Relaxed structures from a DFT study of interstitial Si in HfZrO4 (P-1)

They can include metastable forms and reference structures, such as a clean host or a free molecule. Learned potentials proposed many of the starting structures, and made any amorphous part.

A periodic cell (Hf12O48SiZr12), relaxed in DD-RSH-CAM:
73
Lattice="-6.0065 5.1987 -5.2178 -6.0416 -5.2094 -5.2139 -3.3502 0.0228 10.493" pbc="T T T"
O -8.513 -0.843 -7.049
Zr -10.264 0.186 -6.713
Hf -7.389 -2.379 -6.315
Hf -7.43 2.816 -6.316
O -9.117 1.699 -6.008
O -10.918 -1.256 -5.32
O -6.367 -3.903 -5.11
O -6.293 1.23 -5.08
O -11.407 1.272 -5.062
O -8.151 -1.697 -4.422
O -8.183 3.496 -4.422
Hf -9.842 -2.802 -4.111
Hf -4.79 2.329 -4.117
Hf -9.853 2.394 -4.097
Zr -6.986 -0.223 -3.667
Zr -12.066 -0.191 -3.641
O -8.669 0.905 -3.347
O -10.509 -1.324 -2.672
O -5.4 -1.335 -2.719
O -5.352 3.864 -2.74
O -5.79 -3.863 -2.493
O -5.836 1.347 -2.469
O -10.969 1.348 -2.408
O -12.882 -1.009 -1.83
O -7.695 -0.892 -1.781
O -2.567 -0.867 -1.821
O -7.656 4.324 -1.834
Zr -4.253 0.233 -1.497
Zr -9.374 0.256 -1.44
Hf -6.485 -2.387 -1.062
Hf -6.46 2.843 -1.081
O -8.115 1.732 -0.756
O -3.081 1.751 -0.794
O -8.184 -3.497 -0.743
O -4.932 -1.259 -0.111
O -9.978 -1.286 -0.041
O -5.362 1.291 0.154
O -10.326 1.414 0.198
Si -12.878 -0.096 0.254
O -7.21 -1.711 0.836
O -7.191 3.564 0.764
O -12.491 -1.68 0.891
Hf -8.856 2.475 1.145
Hf -8.932 -2.809 1.151
Zr -6.045 -0.2 1.548
Zr -0.933 -0.214 1.497
Zr -10.906 -0.107 1.63
O -12.873 0.852 1.8
O -2.614 0.913 1.83
O -7.772 -4.315 1.881
O -7.729 0.927 1.877
O -4.478 -1.335 2.512
O -9.64 3.905 2.515
O -9.467 -1.355 2.599
O -10.163 -3.799 2.741
O -9.987 1.405 2.822
O -4.901 1.376 2.765
O -6.707 -0.783 3.474
Zr -8.611 -4.994 3.725
Zr -3.334 0.239 3.726
Zr -8.432 0.243 3.793
Hf -5.592 -2.348 4.193
Hf -5.525 2.803 4.169
O -7.389 -3.259 4.395
O -7.274 1.731 4.524
O -4.027 -1.187 5.137
O -9.298 3.865 5.143
O -9.179 -1.238 5.193
O -4.486 1.325 5.371
O -6.346 -1.71 6.094
Hf -8.127 -2.728 6.318
Zr -5.181 -0.168 6.767
O -6.904 0.902 7.094

A periodic cell (Hf12O48SiZr12, charge +1, net moment 1 μB), relaxed in HSE06:
73
Lattice="-6.0065 5.1987 -5.2178 -6.0416 -5.2094 -5.2139 -3.3502 0.0228 10.493" pbc="T T T"
O -8.504 -0.848 -7.043
Zr -10.231 0.228 -6.609
Hf -7.401 -2.421 -6.341
Hf -7.37 2.824 -6.291
O -9.054 1.711 -5.983
O -10.965 -1.278 -5.347
O -6.5 -3.845 -5.176
O -6.278 1.189 -5.092
O -11.36 1.273 -5.031
O -8.186 -1.691 -4.444
O -8.089 3.48 -4.42
Hf -9.857 -2.829 -4.12
Hf -4.758 2.179 -4.128
Hf -9.8 2.408 -4.076
Zr -6.989 -0.28 -3.684
Zr -12.051 -0.216 -3.647
O -8.645 0.892 -3.346
O -5.04 3.993 -2.952
O -10.469 -1.35 -2.69
O -5.391 -1.344 -2.73
O -5.827 1.401 -2.469
O -5.751 -3.851 -2.431
O -10.956 1.339 -2.42
O -12.783 -0.914 -1.78
O -7.689 -0.907 -1.771
O -2.53 -0.878 -1.793
O -7.54 4.317 -1.803
Zr -14.491 0.24 -1.463
Zr -9.39 0.207 -1.476
Zr -4.246 0.194 -1.497
Hf -6.462 -2.391 -1.053
Hf -6.525 2.77 -0.996
O -8.171 -3.511 -0.751
O -3.122 1.751 -0.826
O -8.201 1.712 -0.732
O -4.897 -1.279 -0.095
O -10.075 -1.298 -0.035
O -5.393 1.25 0.15
O -10.488 1.264 0.186
O -7.212 -1.736 0.846
O -12.497 -1.545 0.828
Si -13.685 -0.308 0.946
O -7.201 3.454 0.863
Hf -8.921 -2.862 1.121
Hf -8.927 2.411 1.159
Zr -0.902 -0.144 1.501
Zr -10.923 -0.186 1.649
Zr -6.037 -0.225 1.555
O -7.747 -4.344 1.839
O -12.777 0.834 1.861
O -7.762 0.866 1.86
O -2.616 0.942 1.856
O -4.432 -1.336 2.531
O -9.499 -1.356 2.562
O -9.591 3.858 2.552
O -10.117 -3.83 2.706
O -10.027 1.343 2.802
O -4.924 1.356 2.752
O -6.695 -0.804 3.486
Zr -3.328 0.218 3.721
Zr -8.432 0.194 3.779
Hf -5.551 2.801 4.132
Hf -5.594 -2.376 4.189
O -7.401 -3.271 4.335
O -7.258 1.702 4.519
O -9.105 3.815 5.149
O -9.172 -1.268 5.169
O -3.989 -1.265 5.153
O -4.482 1.272 5.345
O -6.333 -1.768 6.099
Hf -8.149 -2.81 6.271
Zr -5.13 -0.235 6.775
O -6.859 0.848 7.08

A periodic cell (Hf12O48SiZr12, charge +1, net moment 1 μB), relaxed in DD-RSH-CAM:
73
Lattice="-6.0065 5.1987 -5.2178 -6.0416 -5.2094 -5.2139 -3.3502 0.0228 10.493" pbc="T T T"
O -8.516 -0.863 -7.064
Zr -10.226 0.223 -6.608
Hf -7.403 -2.422 -6.34
Hf -7.369 2.825 -6.29
O -9.039 1.688 -5.97
O -10.977 -1.279 -5.356
O -6.491 -3.828 -5.165
O -6.264 1.187 -5.084
O -11.345 1.274 -5.025
O -8.199 -1.666 -4.466
O -8.105 3.499 -4.446
Hf -9.85 -2.827 -4.117
Hf -9.795 2.41 -4.079
Zr -6.994 -0.278 -3.687
Zr -12.059 -0.213 -3.649
O -8.629 0.914 -3.323
O -5.046 4 -2.966
O -10.487 -1.345 -2.7
O -5.408 -1.339 -2.74
O -5.807 1.404 -2.46
O -5.736 -3.854 -2.423
O -10.941 1.337 -2.413
O -12.795 -0.93 -1.799
O -7.71 -0.928 -1.797
O -2.544 -0.899 -1.814
O -7.552 4.295 -1.824
Zr -14.485 0.239 -1.461
Zr -9.388 0.208 -1.477
Zr -4.239 0.194 -1.496
Hf -6.467 -2.39 -1.06
Hf -6.532 2.767 -0.991
O -3.108 1.727 -0.801
O -8.157 -3.532 -0.729
O -8.188 1.686 -0.708
O -4.911 -1.279 -0.105
O -10.09 -1.3 -0.039
O -10.474 1.266 0.193
O -5.381 1.255 0.161
O -7.227 -1.709 0.821
O -12.511 -1.529 0.812
O -7.217 3.478 0.843
Si -13.693 -0.32 0.956
Hf -8.915 -2.865 1.125
Hf -8.925 2.411 1.162
Zr -0.912 -0.142 1.5
Zr -10.93 -0.188 1.646
Zr -6.043 -0.222 1.554
O -7.728 -4.321 1.865
O -12.789 0.818 1.856
O -7.744 0.893 1.888
O -2.603 0.967 1.883
O -4.445 -1.332 2.521
O -9.604 3.856 2.547
O -9.509 -1.35 2.555
O -10.102 -3.832 2.713
O -10.021 1.332 2.805
O -4.909 1.354 2.762
O -6.712 -0.824 3.461
Zr -3.32 0.219 3.724
Zr -8.428 0.192 3.78
Hf -5.556 2.799 4.129
Hf -5.6 -2.375 4.187
O -7.392 -3.285 4.356
O -7.243 1.68 4.539
O -4.002 -1.266 5.145
O -9.182 -1.271 5.162
O -9.108 3.812 5.151
O -4.469 1.274 5.352
O -6.339 -1.75 6.084
Hf -8.146 -2.806 6.266
Hf -8.098 2.199 6.366
Zr -5.13 -0.236 6.778
O -6.84 0.864 7.104

A periodic cell (Hf12O48SiZr12, charge +1, atomic moments summing to 0.7 μB), relaxed in r2SCAN:
73
Lattice="-6.0065 5.1987 -5.2178 -6.0416 -5.2094 -5.2139 -3.3502 0.0228 10.493" pbc="T T T"
O -8.488 -0.846 -7.026
Zr -10.231 0.229 -6.605
Hf -7.399 -2.423 -6.337
Hf -7.368 2.821 -6.29
O -9.05 1.724 -5.986
O -10.966 -1.29 -5.344
O -6.502 -3.839 -5.172
O -6.28 1.196 -5.096
O -11.366 1.284 -5.034
O -8.19 -1.702 -4.439
O -8.091 3.465 -4.413
Hf -9.862 -2.826 -4.124
Hf -9.803 2.409 -4.077
Zr -6.986 -0.278 -3.686
Zr -12.052 -0.218 -3.652
O -8.66 0.891 -3.359
O -5.035 3.988 -2.951
O -10.457 -1.358 -2.691
O -5.379 -1.353 -2.729
O -5.839 1.42 -2.475
O -5.761 -3.845 -2.435
O -10.972 1.349 -2.422
O -12.773 -0.915 -1.771
O -7.671 -0.899 -1.754
O -2.515 -0.872 -1.777
O -7.528 4.322 -1.789
Zr -14.499 0.239 -1.462
Zr -9.394 0.209 -1.474
Zr -4.249 0.197 -1.495
Hf -6.46 -2.392 -1.053
Hf -6.527 2.769 -0.995
O -8.169 -3.497 -0.76
O -3.119 1.766 -0.832
O -8.202 1.726 -0.738
O -4.895 -1.288 -0.093
O -10.066 -1.308 -0.036
O -5.396 1.258 0.144
O -10.493 1.274 0.181
O -12.492 -1.559 0.827
O -7.215 -1.751 0.851
Si -13.675 -0.308 0.943
O -7.206 3.44 0.869
Hf -8.923 -2.861 1.118
Hf -8.93 2.411 1.157
Zr -0.91 -0.149 1.5
Zr -10.913 -0.189 1.65
Zr -6.035 -0.228 1.551
O -7.766 -4.349 1.824
O -7.778 0.858 1.844
O -2.632 0.939 1.839
O -12.776 0.84 1.862
O -4.42 -1.348 2.532
O -9.484 -1.37 2.566
O -9.581 3.849 2.551
O -10.13 -3.818 2.705
O -4.937 1.367 2.746
O -10.033 1.356 2.804
O -6.678 -0.8 3.502
Zr -3.333 0.219 3.724
Zr -8.43 0.196 3.786
Hf -5.548 2.8 4.132
Hf -5.594 -2.38 4.191
O -7.397 -3.267 4.339
O -7.254 1.716 4.515
O -9.107 3.803 5.149
O -9.168 -1.277 5.174
O -3.987 -1.275 5.155
O -4.486 1.278 5.341
O -6.336 -1.782 6.106
Hf -8.145 -2.806 6.275
Hf -8.11 2.206 6.363
Zr -5.128 -0.237 6.772
O -6.874 0.842 7.064
